Relaxed point defects in ZnIn4P4S (R3m)

Each is one defect in a periodic cell, named by the atoms that it adds and removes. Nearby atoms may have rearranged, and its site needn't be the most stable one. Unless it was free, the lattice is the bulk crystal's, which may come from another functional.

One interstitial Co atom (CoIn28P28S7Zn7, charge -1), loosely relaxed in r2SCAN:
71
Lattice="-8.2565 -7.1504 0 2.0641 -10.7255 0 0 -2.3835 16.7346" pbc="T T T"
Zn -6.215 -10.711 0.035
Zn -2.028 -10.694 0.04
Zn 2.055 -10.732 0.021
Zn -4.115 -7.17 0.037
Zn -0.066 -7.15 0.027
Zn -2.044 -3.574 0.034
P -6.205 -17.885 2.334
P -4.131 -14.309 2.278
P -6.196 -10.727 2.348
P -0.034 -7.156 2.341
P -2.057 -3.577 2.346
P -2.06 -10.712 2.358
P -4.133 -7.159 2.352
In -6.198 -15.493 3.147
In -4.121 -11.941 3.162
In 0 -11.927 3.199
In -6.199 -8.352 3.188
In -2.074 -8.347 3.232
In -4.13 -4.768 3.168
In 0 -4.781 3.191
P -6.205 -15.507 5.717
P -4.134 -11.945 5.736
P -6.204 -8.367 5.748
P -4.124 -4.772 5.735
P 0 -11.931 5.764
P -2.076 -8.357 5.788
P -0.014 -4.792 5.752
In -4.128 -16.7 6.563
In -6.2 -13.137 6.601
In -2.06 -13.127 6.621
In -4.14 -9.574 6.61
In 0.006 -9.552 6.623
In -2.073 -5.974 6.641
In 0 -2.419 6.618
P -4.133 -16.705 9.099
P -6.212 -13.144 9.157
P -2.064 -13.13 9.181
P -4.139 -9.584 9.168
P -0.001 -9.568 9.187
P -2.078 -5.987 9.211
P 0 -2.431 9.181
In -6.165 -17.915 10.013
In -4.136 -14.344 10.016
In -4.164 -7.201 10.026
In -6.187 -10.776 10.057
In -2.068 -10.755 10.065
In 0.004 -7.19 10.06
In -2.07 -3.605 10.07
P -5.96 -17.823 12.553
P -4.203 -14.301 12.554
P 0.056 -14.197 12.642
P -6.141 -10.814 12.625
P -2.051 -10.662 12.63
P -0.076 -7.165 12.635
P -4.341 -7.082 12.562
Co -4.079 -16.431 12.775
In 0.139 -11.74 13.412
In -2.246 -8.237 13.414
In 0.017 -4.782 13.443
In -4.03 -11.985 13.475
In -6.16 -8.487 13.55
In -6.272 -15.42 13.577
In -1.987 -15.331 13.552
S -4.119 -11.927 16.004
S 0.02 -11.885 15.964
S -6.197 -8.382 16.046
S -2.113 -8.325 15.97
S 0.002 -4.768 15.977
S -6.272 -15.474 16.086
S -1.994 -15.445 16.079
Zn -4.12 -16.655 16.672

One interstitial Co atom (CoIn28P28S7Zn7, atomic moments summing to 1.1 μB), loosely relaxed in r2SCAN:
71
Lattice="-8.2565 -7.1504 0 2.0641 -10.7255 0 0 -2.3835 16.7346" pbc="T T T"
P -6.075 -17.866 2.248
P -4.143 -14.382 2.234
P -4.195 -7.12 2.22
P -6.154 -10.77 2.306
P -2.068 -10.729 2.3
P -0.034 -7.164 2.3
Co -6.119 -5.975 2.287
P -2.036 -3.533 2.301
In 0.063 -11.854 3.141
In -2.133 -8.333 3.139
In 0.015 -4.778 3.144
In -6.246 -15.47 3.241
In -4.09 -12.003 3.167
In -6.157 -8.445 3.279
In -4.055 -4.7 3.261
P -4.112 -11.945 5.738
P 0.022 -11.911 5.721
P -2.075 -8.352 5.721
P 0.009 -4.777 5.723
P -6.2 -15.496 5.779
P -6.182 -8.385 5.807
P -4.092 -4.762 5.795
In -4.11 -16.703 6.56
In -6.184 -13.109 6.607
In -2.03 -13.103 6.617
In -4.1 -9.572 6.62
In -0.012 -9.547 6.605
In -2.028 -5.987 6.61
In -0.006 -2.413 6.616
P -4.119 -16.691 9.142
P -6.182 -13.112 9.168
P -2.049 -13.106 9.182
P -4.112 -9.548 9.183
P -0.006 -9.541 9.168
P -2.044 -5.964 9.17
P -0.001 -2.394 9.177
In -6.18 -17.88 10.007
In -4.112 -14.319 10.011
In -6.182 -10.738 10.024
In -4.115 -7.156 10.006
In 0.018 -7.163 10.024
In -2.052 -3.59 10.039
In -2.05 -10.736 10.055
P -6.19 -17.876 12.576
P -4.122 -14.311 12.583
P -6.186 -10.733 12.587
P -2.059 -10.724 12.614
P -4.114 -7.15 12.573
P 0.012 -7.153 12.586
P -2.055 -3.578 12.605
In -6.183 -15.505 13.429
In -2.051 -15.503 13.428
In -4.12 -11.936 13.424
In 0.013 -11.922 13.434
In -6.177 -8.348 13.402
In -2.049 -8.34 13.433
In 0.016 -4.781 13.435
S -6.203 -15.493 15.941
S -2.058 -15.492 15.942
S -4.131 -11.937 15.934
S -0.003 -11.923 15.947
S -6.188 -8.341 15.912
S -2.049 -8.329 15.946
S 0.011 -4.778 15.947
Zn -4.127 -16.671 16.663
Zn -6.183 -13.107 16.72
Zn -2.064 -13.115 16.717
Zn 0.014 -9.551 16.715
Zn -4.108 -9.548 16.654
Zn -2.068 -5.969 16.714
Zn 0 -2.394 16.676

One interstitial Co atom (CoIn28P28S7Zn7, charge +2, atomic moments summing to 2.6 μB), loosely relaxed in r2SCAN:
71
Lattice="-8.2565 -7.1504 0 2.0641 -10.7255 0 0 -2.3835 16.7346" pbc="T T T"
Co -6.201 -5.944 1.697
P -4.189 -7.102 2.248
P -6.122 -17.834 2.261
P -4.147 -14.381 2.266
P -6.177 -10.785 2.267
P -2.073 -10.726 2.276
P -0.07 -7.132 2.276
P -2.018 -3.526 2.273
In -4.109 -11.91 3.209
In -0.017 -11.897 3.206
In -6.18 -8.471 3.247
In -2.078 -8.367 3.215
In 0.003 -4.767 3.194
In -6.323 -15.425 3.272
In -4.016 -4.692 3.254
P -4.13 -11.934 5.748
P 0.016 -11.899 5.744
P -0.004 -4.766 5.741
P -6.203 -15.489 5.784
P -6.192 -8.35 5.766
P -2.086 -8.337 5.752
P -4.122 -4.761 5.772
In -4.122 -16.691 6.611
In -6.2 -13.101 6.633
In -2.046 -13.1 6.619
In -4.125 -9.555 6.632
In -0.015 -9.533 6.635
In -2.051 -5.962 6.633
In 0.001 -2.397 6.626
P -4.128 -16.682 9.166
P -6.195 -13.099 9.183
P -2.061 -13.105 9.169
P -4.131 -9.539 9.184
P -0.003 -9.529 9.186
P -2.068 -5.958 9.185
P -0.001 -2.38 9.179
In -6.185 -17.878 10.026
In -4.123 -14.303 10.014
In -6.192 -10.725 10.039
In -2.059 -10.731 10.031
In -4.13 -7.157 10.026
In 0.005 -7.15 10.029
In -2.061 -3.578 10.026
P -6.197 -17.87 12.608
P -4.13 -14.298 12.587
P -0.003 -14.3 12.597
P -6.194 -10.729 12.616
P -2.063 -10.724 12.598
P -4.124 -7.146 12.608
P 0.001 -7.147 12.596
In -6.187 -15.49 13.415
In -2.065 -15.49 13.415
In -4.116 -11.926 13.413
In 0.001 -11.926 13.417
In -6.187 -8.346 13.388
In -2.053 -8.348 13.413
In -0.003 -4.774 13.416
S -6.201 -15.478 15.949
S -4.122 -11.93 15.947
S -2.044 -8.337 15.946
S -0.011 -4.777 15.949
S -2.065 -15.482 15.951
S -0.018 -11.92 15.952
S -6.182 -8.344 16.011
Zn -4.02 -9.593 16.645
Zn -4.132 -16.562 16.651
Zn 1.958 -13.175 16.651
Zn -6.189 -13.095 16.68
Zn -2.067 -13.113 16.685
Zn 0.011 -9.54 16.688
Zn -2.073 -5.973 16.685
